Relaxed crystal structures

LaGa2Ge2 (I4/mmm), relaxed in PBE:
{"group": "I4/mmm", "cell": {"a": 4.404, "c": 11.333}, "sites": [["La", "2a", 0, 0, 0], ["Ga", "4d", 0, 0.5, 0.25], ["Ge", "4e", 0, 0, 0.3847]]}

LaGa2Ge2 (P63/mmc), relaxed in PBE:
{"group": "P6_3/mmc", "cell": {"a": 4.241, "c": 15.646}, "sites": [["La", "2a", 0, 0, 0], ["Ga", "4f", "2/3", "1/3", 0.1681], ["Ge", "4f", "1/3", "2/3", 0.1199]]}

LaGa2Ge2 (P-3m1), relaxed in r2SCAN:
{"group": "P-3m1", "cell": {"a": 4.403, "c": 6.796}, "sites": [["La", "1a", 0, 0, 0], ["Ga", "2d", "1/3", "2/3", 0.3505], ["Ge", "2d", "1/3", "2/3", 0.7245]]}

LaGa2Ge2 (R-3m), no spin, relaxed in r2SCAN:
{"group": "R-3m", "cell": {"a": 4.252, "c": 44.431}, "sites": [["La", "6c", 0, 0, 0.4186], ["Ga", "6c", 0, 0, 0.0278], ["Ga", "6c", 0, 0, 0.1892], ["Ge", "6c", 0, 0, 0.2882], ["Ge", "6c", 0, 0, 0.1305]]}

LaGa2Sn2 (P4/nmm), relaxed in PBE:
{"group": "P4/nmm", "origin": 2, "cell": {"a": 4.683, "c": 11.993}, "sites": [["La", "2c", 0.25, 0.25, 0.2581], ["Ga", "2a", 0.75, 0.25, 0], ["Sn", "2b", 0.75, 0.25, 0.5], ["Sn", "2c", 0.25, 0.25, 0.8668], ["Ga", "2c", 0.25, 0.25, 0.642]]}

LaIn2Sn2 (P4/m), relaxed in PBE:
{"group": "P4/m", "cell": {"a": 8.197, "c": 4.16}, "sites": [["La", "1a", 0, 0, 0], ["La", "1d", 0.5, 0.5, 0.5], ["In", "4j", 0.1782, 0.3901, 0], ["Sn", "4k", 0.6785, 0.8866, 0.5]]}

LaGa2Si2 (R-3m), relaxed in r2SCAN:
{"group": "R-3m", "cell": {"a": 4.181, "c": 44.05}, "sites": [["La", "6c", 0, 0, 0.4189], ["Ga", "6c", 0, 0, 0.0284], ["Ga", "6c", 0, 0, 0.1896], ["Si", "6c", 0, 0, 0.2896], ["Si", "6c", 0, 0, 0.1314]]}

LaGa2Ge2 (I4/mmm), no spin, relaxed in r2SCAN:
{"group": "I4/mmm", "cell": {"a": 4.394, "c": 11.092}, "sites": [["La", "2a", 0, 0, 0], ["Ga", "4d", 0, 0.5, 0.25], ["Ge", "4e", 0, 0, 0.3799]]}

LaAl2Ge2 (R-3m), relaxed in PBE:
{"group": "R-3m", "cell": {"a": 4.262, "c": 45.36}, "sites": [["La", "6c", 0, 0, 0.4192], ["Al", "6c", 0, 0, 0.0286], ["Al", "6c", 0, 0, 0.1876], ["Ge", "6c", 0, 0, 0.2867], ["Ge", "6c", 0, 0, 0.1299]]}

YGa2Ge2 (R-3m), relaxed in r2SCAN:
{"group": "R-3m", "cell": {"a": 4.153, "c": 43.276}, "sites": [["Y", "6c", 0, 0, 0.419], ["Ga", "6c", 0, 0, 0.0284], ["Ga", "6c", 0, 0, 0.1891], ["Ge", "6c", 0, 0, 0.2855], ["Ge", "6c", 0, 0, 0.1283]]}
